Relaxed surfaces of RhBi4 (Im-3m)

Miller indices refer to the conventional cell with roughly a = 6.6 Å. A slab's termination, or an adsorbate's site, needn't be the most stable one. Unless it was free, the lattice is the bulk crystal's, which may come from another functional.

A (100) slab (20 Bi and 5 Rh atoms), relaxed in r2SCAN with the first 11 atoms held:
25
Lattice="6.6717 0 0 0 6.6717 0 0 0 31.1393" pbc="T T F"
Rh 3.336 3.336 12.234
Bi 1.668 1.668 13.902
Bi 5.004 1.668 13.902
Bi 1.668 5.004 13.902
Bi 5.004 5.004 13.902
Rh 0 0 15.57
Bi 1.668 1.668 17.238
Bi 5.004 1.668 17.238
Bi 1.668 5.004 17.238
Bi 5.004 5.004 17.238
Rh 3.336 3.336 18.905
Bi 3.921 1.451 7.329
Bi 3.921 5.22 7.329
Rh 2.876 0 9.409
Bi 4.744 1.745 10.397
Bi 4.744 4.927 10.397
Bi 1.436 1.76 10.773
Bi 1.436 4.912 10.773
Bi 1.436 1.76 20.366
Bi 1.436 4.912 20.366
Bi 4.744 1.745 20.742
Bi 4.744 4.927 20.742
Rh 2.876 0 21.73
Bi 3.921 1.451 23.81
Bi 3.921 5.22 23.81

A (100) slab (20 Bi and 5 Rh atoms), relaxed in r2SCAN with the first 10 atoms held:
25
Lattice="6.6717 0 0 0 6.6717 0 0 0 29.4714" pbc="T T F"
Bi 1.668 1.668 12.234
Bi 5.004 1.668 12.234
Bi 1.668 5.004 12.234
Bi 5.004 5.004 12.234
Rh 0 0 13.902
Bi 1.668 1.668 15.57
Bi 5.004 1.668 15.57
Bi 1.668 5.004 15.57
Bi 5.004 5.004 15.57
Rh 3.336 3.336 17.238
Bi 1.623 1.623 8.931
Bi 5.048 1.623 8.931
Bi 1.623 5.048 8.931
Bi 5.048 5.048 8.931
Rh 3.336 3.336 10.333
Rh 0 0 10.744
Bi 1.707 1.707 18.934
Bi 4.964 1.707 18.934
Bi 1.707 4.964 18.934
Bi 4.964 4.964 18.934
Rh 0 0 20.393
Bi 1.54 1.54 22.225
Bi 5.132 1.54 22.225
Bi 1.54 5.132 22.225
Bi 5.132 5.132 22.225

A (211) slab (48 Bi and 12 Rh atoms), relaxed in r2SCAN with the first 26 atoms held:
60
Lattice="5.7779 0 0 0 18.8705 0 0 0 30.8023" pbc="T T F"
Bi 2.889 0 12.677
Rh 0 4.718 12.677
Bi 2.889 4.718 12.677
Bi 2.889 9.435 12.677
Rh 0 14.153 12.677
Bi 2.889 14.153 12.677
Bi 0.963 2.359 14.039
Bi 0.963 7.076 14.039
Bi 0.963 11.794 14.039
Bi 0.963 16.512 14.039
Rh 1.926 0 15.401
Bi 4.815 0 15.401
Bi 4.815 4.718 15.401
Rh 1.926 9.435 15.401
Bi 4.815 9.435 15.401
Bi 4.815 14.153 15.401
Bi 2.889 2.359 16.763
Bi 2.889 7.076 16.763
Bi 2.889 11.794 16.763
Bi 2.889 16.512 16.763
Bi 0.963 0 18.125
Bi 0.963 4.718 18.125
Rh 3.852 4.718 18.125
Bi 0.963 9.435 18.125
Bi 0.963 14.153 18.125
Rh 3.852 14.153 18.125
Bi 5.161 18.119 7.748
Bi 5.467 14.553 7.934
Bi 4.023 11.71 8.097
Bi 3.792 1.926 8.4
Bi 3.378 7.031 8.738
Bi 2.606 16.18 9.131
Rh 4.452 9.492 9.566
Bi 1.596 12.789 9.626
Bi 1.319 0.727 9.676
Bi 1.525 9.38 9.706
Bi 1.143 4.969 10.047
Rh 3.815 18.422 10.114
Rh 4.001 13.929 10.194
Bi 5.522 16.256 10.885
Bi 5.1 7.216 11.27
Bi 4.773 2.405 11.364
Bi 4.847 11.567 11.377
Bi 4.857 2.405 19.438
Bi 4.783 11.567 19.425
Bi 4.53 7.216 19.532
Bi 4.107 16.256 19.917
Rh 5.629 13.929 20.608
Rh 0.037 18.422 20.688
Bi 2.709 4.969 20.755
Bi 2.533 0.727 21.126
Bi 2.327 9.38 21.097
Rh 5.178 9.492 21.236
Bi 2.256 12.789 21.176
Bi 1.245 16.18 21.671
Bi 0.474 7.031 22.065
Bi 0.06 1.926 22.402
Bi 5.607 11.71 22.706
Bi 4.163 14.553 22.868
Bi 4.469 18.119 23.055

A (110) slab (24 Bi and 6 Rh atoms), relaxed in r2SCAN with the first 14 atoms held:
30
Lattice="5.7779 0 0 -1.926 10.8949 0 0 0 28.6128" pbc="T T F"
Bi 4.815 1.362 11.948
Bi 2.889 4.086 11.948
Bi 0.963 6.809 11.948
Bi -0.963 9.533 11.948
Rh 0 0 14.306
Bi 2.889 0 14.306
Bi 0.963 2.724 14.306
Bi -0.963 5.447 14.306
Rh 1.926 5.447 14.306
Bi 2.889 8.171 14.306
Bi 4.815 1.362 16.665
Bi 2.889 4.086 16.665
Bi 0.963 6.809 16.665
Bi -0.963 9.533 16.665
Bi 5.669 0.17 7.832
Bi 1.817 5.617 7.832
Bi 1.512 2.752 9.299
Bi 4.62 4.948 9.308
Bi 3.438 8.2 9.299
Bi 0.768 10.396 9.308
Rh 4.431 1.945 9.414
Rh 0.579 7.393 9.414
Rh 4.431 1.945 19.199
Rh 0.579 7.393 19.199
Bi 1.512 2.752 19.314
Bi 4.62 4.948 19.305
Bi 3.438 8.2 19.314
Bi 0.768 10.396 19.305
Bi 5.669 0.17 20.781
Bi 1.817 5.617 20.781
